Relaxed point defects in K2SiSeS2 (C2/m)

Each is one defect in a periodic cell, named by the atoms that it adds and removes. Nearby atoms may have rearranged, and its site needn't be the most stable one. Unless it was free, the lattice is the bulk crystal's, which may come from another functional.

Se in place of one Si atom (K16S16Se9Si7, charge +1, atomic moments summing to 0.6 μB), loosely relaxed in r2SCAN+rVV10:
48
Lattice="-5.4459 -6.6876 7.5641 5.4459 -6.6876 -7.5641 7.7738 -6.6876 7.6085" pbc="T T T"
K 4.489 -6.747 -4.973
K 7.436 -10.116 -2.745
Se 3.686 -6.655 -1.852
K 3.34 -10.033 -1.561
Se 5.943 -7.023 -1.564
S 6.466 -11.666 -0.051
S 0.068 -11.676 0.037
S 0.119 -8.459 -0.022
S 0.012 -4.992 -0.003
S 7.976 -8.088 0.605
K 3.124 -13.319 1.253
Si 6.974 -13.326 1.319
Si 0.656 -10.053 1.391
Si 0.503 -3.35 1.372
K 3.062 -6.608 1.495
Se 9.17 -13.479 1.666
K 9.906 -10.328 1.74
Se 2.848 -10.007 1.732
Se 2.703 -3.272 1.673
K -0.631 -6.754 2.629
K 5.904 -9.974 2.726
S 5.798 -13.269 3.019
S -0.539 -10.074 3.082
S 5.859 -6.707 3.134
S -0.697 -3.388 3.053
S 1.743 -13.541 4.265
S 8.338 -16.817 4.519
S 1.844 -6.674 4.525
S 8.469 -10.057 4.582
K 8.39 -13.423 4.798
K 2.003 -10.026 4.919
Se -1.665 -6.58 5.614
Se 5.029 -10.085 5.852
K 4.577 -13.35 6.045
K -1.907 -9.924 6.047
Se 5.015 -16.713 6.068
K 4.613 -6.711 6.103
Si 0.507 -6.597 6.106
Si 7.215 -10.079 6.227
Si 7.228 -16.766 6.266
S 0.873 -8.212 7.514
S 7.668 -8.443 7.608
S 1.496 -11.397 7.983
K 4.253 -10.046 9.076
Si 1.715 -13.027 9.179
Se 3.998 -13.608 9.477
K 0.208 -9.87 10.443
K 3.024 -13.457 12.58

K in place of one S atom (K17S15Se8Si8, charge +1), relaxed in r2SCAN+rVV10:
48
Lattice="-5.4459 -6.6876 7.5641 5.4459 -6.6876 -7.5641 7.7738 -6.6876 7.6085" pbc="T T T"
K 4.69 -6.988 -4.514
K 7.592 -10.03 -2.682
Se 3.893 -6.682 -1.575
K 3.764 -10.055 -1.521
Si 6.096 -6.69 -1.258
S 6.638 -11.791 -0.077
S 0.123 -7.996 -0.004
S 0.075 -4.835 -0.049
S 0.187 -1.641 0.028
S 6.617 -8.313 0.12
K 11.898 -12.41 0.293
Si 0.55 -9.922 0.993
Si 7.166 -13.393 1.322
Si 0.684 -3.329 1.392
Se 2.706 -10.143 1.507
K 9.419 -9.902 1.538
K 3.082 -6.747 1.538
K 3.177 -13.451 1.59
Se 9.368 -13.393 1.694
Se 2.872 -3.377 1.74
S -0.767 -10.357 2.562
K -0.933 -6.711 2.707
K 5.69 -10.041 2.77
S 5.998 -13.372 3.027
S 5.939 -6.653 3.138
S -0.546 -3.408 3.053
S 1.616 -6.766 4.39
S 8.392 -9.902 4.516
S 1.889 -13.421 4.641
S 8.663 -16.655 4.691
K 1.826 -10.142 4.66
K 8.656 -13.26 4.825
K 4.213 -6.838 5.837
Se -1.658 -6.746 5.92
Se 5.035 -9.963 5.968
Se 5.286 -16.791 6.072
K 4.789 -13.371 6.13
K -2.032 -10.055 6.061
Si 7.244 -9.909 6.232
Si 0.54 -6.736 6.16
Si 7.515 -16.496 6.405
S 1.21 -8.323 7.512
S 1.166 -11.737 7.642
Si 1.696 -13.344 9.019
K 4.343 -10.034 9.167
Se 3.899 -13.31 9.307
K 0.491 -10.022 10.429
K 3.163 -13.297 12.388

K in place of one S atom (K17S15Se8Si8, charge +3), relaxed in r2SCAN+rVV10:
48
Lattice="-5.4459 -6.6876 7.5641 5.4459 -6.6876 -7.5641 7.7738 -6.6876 7.6085" pbc="T T T"
K 4.351 -6.574 -5.056
K 7.383 -10.524 -2.621
Se 3.756 -6.576 -1.753
K 3.335 -10.066 -1.515
Si 5.62 -6.652 -0.789
S 6.714 -8.309 -0.222
S 6.25 -11.806 0.013
S 0.169 -8.409 -0.005
S 0.056 -1.628 0
S 0.18 -4.828 0.204
K 3.203 -13.277 0.986
Si 6.901 -13.416 1.343
Si 0.543 -10.091 1.384
Si 0.61 -3.115 1.505
Se 9.109 -13.416 1.579
K 9.735 -10.109 1.643
K 2.829 -6.67 1.591
Se 2.734 -10.163 1.757
Se 2.803 -3.061 1.904
K -0.713 -6.787 2.629
S 5.866 -6.772 2.805
K 5.752 -10.097 2.858
S 5.78 -13.389 3.095
S -0.639 -10.094 3.079
S -0.562 -2.976 3.202
K 3.064 -14.119 4.364
S 8.34 -16.698 4.523
S 8.393 -10.092 4.611
S 1.82 -6.812 4.592
K 8.488 -13.387 4.713
K 2.018 -9.857 4.89
Se -1.698 -6.634 5.506
Se 4.955 -16.483 5.953
Se 5.047 -10.086 6.069
K -2.087 -9.856 6.134
Si 0.424 -6.735 6.135
K 4.726 -6.685 6.058
Si 7.178 -16.638 6.225
Si 7.263 -10.007 6.334
K 5.536 -13.247 6.581
S 1.305 -11.758 7.469
S 7.635 -18.297 7.559
S 0.779 -8.337 7.576
Si 1.864 -13.423 8.919
Se 3.984 -13.425 9.34
K 4.404 -9.998 9.287
K 0.365 -10.101 10.324
K 2.984 -13.364 12.416

K in place of one S atom (K17S15Se8Si8, charge -1), loosely relaxed in r2SCAN+rVV10:
48
Lattice="-5.4459 -6.6876 7.5641 5.4459 -6.6876 -7.5641 7.7738 -6.6876 7.6085" pbc="T T T"
K 4.7 -6.717 -4.523
K 7.47 -9.97 -2.681
Se 3.872 -6.703 -1.542
K 3.205 -9.984 -1.352
Si 6.076 -6.675 -1.241
S 0.228 -1.707 -0.058
S 6.588 -11.705 -0.05
S 0.184 -8.844 -0.034
S 0.045 -4.94 0.018
S 6.644 -8.28 0.125
K 11.844 -12.473 0.18
Si 7.137 -13.312 1.325
Si 0.637 -3.326 1.395
Si 0.709 -10.509 1.458
K 9.747 -9.878 1.529
K 3.039 -13.196 1.579
K 3.126 -6.687 1.595
Se 9.33 -13.292 1.702
Se 2.824 -3.331 1.738
Se 2.911 -9.901 1.96
K -0.812 -7.012 2.566
K 5.862 -10.024 2.773
S 5.932 -13.315 2.997
S -0.606 -3.258 3.032
S -0.685 -10.133 3.13
S 6.029 -6.643 3.142
S 8.493 -16.342 4.185
S 1.59 -6.572 4.392
S 8.474 -10.062 4.53
S 1.875 -13.369 4.67
K 8.572 -13.36 4.917
K 1.932 -10.073 4.904
K 4.206 -6.776 5.751
Se 5.079 -16.839 5.865
Se 5.1 -9.979 5.924
Se -1.673 -6.653 5.914
Si 7.508 -17.049 5.952
K 4.817 -13.518 6.036
K -1.964 -10.005 6.053
Si 7.302 -10.009 6.228
Si 0.519 -6.614 6.155
S 1.214 -8.23 7.478
S 1.13 -11.713 7.666
Si 1.751 -13.322 9.006
K 4.398 -9.996 9.069
Se 3.965 -13.282 9.215
K 0.355 -9.938 10.325
K 3.241 -13.232 12.303

K in place of one S atom (K17S15Se8Si8, charge +2, atomic moments summing to 0.5 μB), relaxed in r2SCAN+rVV10:
48
Lattice="-5.4459 -6.6876 7.5641 5.4459 -6.6876 -7.5641 7.7738 -6.6876 7.6085" pbc="T T T"
K 4.351 -6.576 -4.883
K 7.356 -10.499 -2.589
Se 3.678 -6.57 -1.63
K 3.378 -9.976 -1.468
Si 5.835 -6.604 -1.28
S 6.691 -8.291 -0.228
S 6.246 -11.801 0.026
S 0.172 -8.417 0.001
S 0.026 -1.63 0.024
S 0.193 -4.833 0.179
K 3.196 -13.282 0.998
Si 6.908 -13.414 1.346
Si 0.521 -10.086 1.408
Si 0.586 -3.135 1.508
Se 9.119 -13.427 1.557
K 9.694 -10.083 1.611
K 2.981 -6.678 1.571
Se 2.707 -10.196 1.803
Se 2.777 -3.045 1.931
K -0.735 -6.75 2.626
K 5.766 -10.044 2.831
S 5.891 -6.777 2.865
S 5.812 -13.376 3.109
S -0.681 -10.046 3.086
S -0.613 -3.063 3.186
K 3.115 -14.124 4.385
S 8.368 -16.718 4.546
S 8.413 -10.063 4.615
S 1.813 -6.812 4.602
K 8.542 -13.378 4.717
K 1.984 -9.896 4.94
Se -1.704 -6.619 5.526
Se 4.975 -16.503 5.934
Se 5.058 -10.089 6.043
K 4.74 -6.689 6.028
Si 0.419 -6.729 6.145
Si 7.192 -16.653 6.237
K -2.055 -9.914 6.154
Si 7.27 -10.001 6.329
K 5.521 -13.257 6.603
S 1.274 -11.743 7.501
S 7.614 -18.306 7.598
S 0.756 -8.33 7.59
Si 1.769 -13.423 8.84
K 4.339 -10.042 9.249
Se 3.92 -13.437 9.322
K 0.377 -10.151 10.31
K 2.997 -13.372 12.393

K in place of one Se atom (K17S16Se7Si8, charge +1), relaxed in r2SCAN+rVV10:
48
Lattice="-5.4459 -6.6876 7.5641 5.4459 -6.6876 -7.5641 7.7738 -6.6876 7.6085" pbc="T T T"
K 4.579 -6.737 -4.816
K 7.584 -9.93 -2.77
Si 5.747 -6.575 -1.47
K 3.674 -9.913 -1.406
K 2.414 -5.84 -1.067
S 6.952 -11.714 -0.077
S 6.236 -8.232 0.046
S 0.199 -1.792 0.024
S 0.435 -8.447 0.054
Si 7.139 -13.392 1.307
Si 0.704 -10.144 1.426
Si 0.542 -3.486 1.372
K 2.864 -13.642 1.462
K 9.85 -10.154 1.507
Se 2.754 -3.837 1.525
Se 2.874 -10.403 1.779
Se 9.28 -13.525 1.918
K 3.431 -7.192 1.891
K 6.03 -10.079 2.689
K -0.825 -6.744 2.721
S 5.676 -13.348 2.77
S -0.572 -10.043 3.061
S -0.566 -3.326 3.1
S 6.111 -6.617 3.158
S 1.865 -6.612 4.423
S 1.713 -13.426 4.511
S 8.63 -16.756 4.591
S 8.644 -10.328 4.708
K 7.809 -13.657 4.767
K 2.075 -10.119 4.86
Se 5.129 -9.722 5.749
Se 5.247 -16.351 5.889
Se -1.481 -6.417 5.902
K 4.39 -13.083 6.017
K -1.564 -9.58 6.07
Si 0.729 -6.569 6.136
Si 7.265 -10.02 6.237
K 4.628 -6.444 6.161
Si 7.414 -16.676 6.26
S 1.221 -8.272 7.42
S 7.7 -18.346 7.633
S 1.219 -11.733 7.573
S 7.353 -11.672 7.671
Si 1.671 -13.393 8.9
K 4.383 -10.168 9.033
Se 3.885 -13.579 9.175
K 0.433 -10.071 10.264
K 3.272 -13.377 12.395

K in place of one Se atom (K17S16Se7Si8, charge +2, atomic moments summing to 0.5 μB), relaxed in r2SCAN+rVV10:
48
Lattice="-5.4459 -6.6876 7.5641 5.4459 -6.6876 -7.5641 7.7738 -6.6876 7.6085" pbc="T T T"
K 4.58 -6.744 -4.96
K 7.611 -10.017 -2.79
K 3.573 -9.976 -1.427
Si 6.079 -6.565 -1.383
K 2.448 -5.844 -1.051
S 6.897 -11.705 -0.054
S 0.484 -8.465 0.045
S 6.147 -8.201 0.027
S 0.241 -1.803 0.002
Si 7.108 -13.386 1.328
K 2.921 -13.665 1.366
Si 0.726 -10.17 1.419
Si 0.569 -3.48 1.376
K 9.859 -10.189 1.547
Se 2.78 -3.858 1.511
Se 2.892 -10.446 1.79
Se 9.255 -13.531 1.917
K 3.342 -7.224 1.936
K 6.022 -10.113 2.721
K -0.816 -6.762 2.701
S 5.661 -13.344 2.808
S -0.55 -10.068 3.058
S -0.524 -3.279 3.109
S 6.036 -6.595 3.159
S 1.717 -13.393 4.452
S 1.858 -6.613 4.459
S 8.579 -16.763 4.558
S 8.638 -10.376 4.707
K 7.83 -13.661 4.771
K 2.093 -9.97 4.851
Se 5.139 -9.718 5.769
Se -1.51 -6.407 5.845
Se 5.233 -16.335 5.94
K 4.471 -13.061 5.978
K -1.647 -9.533 6.018
Si 7.275 -10.039 6.245
Si 0.69 -6.56 6.151
K 4.617 -6.437 6.208
Si 7.405 -16.676 6.257
S 1.148 -8.261 7.449
S 7.725 -18.355 7.61
S 1.233 -11.699 7.565
S 7.377 -11.679 7.693
Si 1.638 -13.382 8.961
Se 3.831 -13.602 9.137
K 4.431 -10.151 9.068
K 0.395 -10.014 10.312
K 3.233 -13.371 12.391

Si in place of one S atom (K16S15Se8Si9, charge -2), relaxed in r2SCAN+rVV10:
48
Lattice="-5.4459 -6.6876 7.5641 5.4459 -6.6876 -7.5641 7.7738 -6.6876 7.6085" pbc="T T T"
K 4.599 -6.649 -4.785
K 7.442 -10.027 -2.707
Se 3.839 -6.709 -1.656
K 3.162 -10.088 -1.391
Si 6.042 -6.693 -1.35
S 6.609 -11.739 0.016
S 0.027 -8.407 0.003
S 6.609 -8.3 0.018
S 0.011 -1.839 0.019
Si 0.516 -10.147 1.332
Si 7.129 -13.353 1.399
K 10.058 -10.08 1.426
Si 0.545 -3.44 1.369
K 2.951 -13.232 1.45
K 3.084 -6.719 1.531
Se 9.323 -13.35 1.741
Se 2.75 -3.396 1.683
Se 2.781 -9.918 1.829
K 5.786 -10.022 2.747
K -0.749 -6.788 2.719
S 5.871 -13.336 3.036
S 5.966 -6.685 3.055
S -0.635 -3.445 3.07
S -0.579 -9.93 3.175
S 8.356 -16.6 4.42
S 1.809 -13.377 4.542
S 8.411 -10.1 4.55
S 1.903 -6.655 4.563
K 8.521 -13.458 4.882
K 2.011 -9.989 4.878
Se 5.002 -16.559 5.775
Se 5.02 -10.023 5.918
Se -1.548 -6.673 5.862
K -1.977 -10.021 6.009
K 4.684 -13.358 6.061
K 4.814 -6.514 6.145
Si 7.222 -10.096 6.246
Si 0.646 -6.669 6.201
Si 7.266 -16.815 6.264
Si 7.762 -18.581 7.594
S 1.164 -11.759 7.578
S 7.749 -11.739 7.598
S 1.163 -8.291 7.584
Si 1.732 -13.378 8.946
K 4.318 -10.015 9.159
Se 3.935 -13.389 9.253
K 0.315 -9.992 10.283
K 3.18 -13.338 12.382

Si in place of one Se atom (K16S16Se7Si9, charge -2), loosely relaxed in r2SCAN+rVV10:
48
Lattice="-5.4459 -6.6876 7.5641 5.4459 -6.6876 -7.5641 7.7738 -6.6876 7.6085" pbc="T T T"
K 4.661 -6.688 -4.723
K 7.312 -9.862 -2.679
Si 3.748 -6.686 -1.61
K 3.471 -9.973 -1.512
Si 5.894 -6.671 -1.444
S 6.599 -11.758 -0.004
S 6.954 -8.351 0.143
Si 0.505 -10.015 1.338
Si 0.507 -3.36 1.341
Si 7.17 -13.374 1.369
K 9.651 -9.974 1.498
K 3.118 -13.374 1.591
K 3.261 -6.684 1.596
Se 9.373 -13.37 1.668
Se 2.697 -10.053 1.711
Se 2.698 -3.319 1.716
K 5.78 -9.958 2.686
K -0.719 -6.688 2.724
S 5.964 -13.375 3.048
S -0.712 -9.979 2.999
S -0.709 -3.398 3.003
S 6.074 -6.689 3.108
S 8.398 -16.765 4.525
S 1.929 -13.37 4.549
S 8.396 -9.983 4.528
S 1.831 -6.695 4.535
K 8.587 -13.371 4.852
K 1.867 -10.189 4.879
Se 4.984 -16.718 5.843
Se 4.984 -10.03 5.846
Se -1.584 -6.693 5.881
K 4.663 -6.687 6.021
K -1.979 -10.09 6.057
Si 7.18 -16.729 6.191
K 4.519 -13.376 6.25
Si 7.18 -10.019 6.195
Si 0.613 -6.692 6.207
S 7.739 -15.109 7.542
S 7.738 -11.64 7.545
S 7.715 -18.334 7.594
S 7.715 -8.415 7.599
S 1.159 -8.31 7.566
S 1.491 -11.735 7.691
Si 1.895 -13.384 8.982
K 4.21 -10.075 9.065
Se 4.094 -13.365 9.498
K 0.336 -10.112 10.25
K 3.172 -13.375 12.505
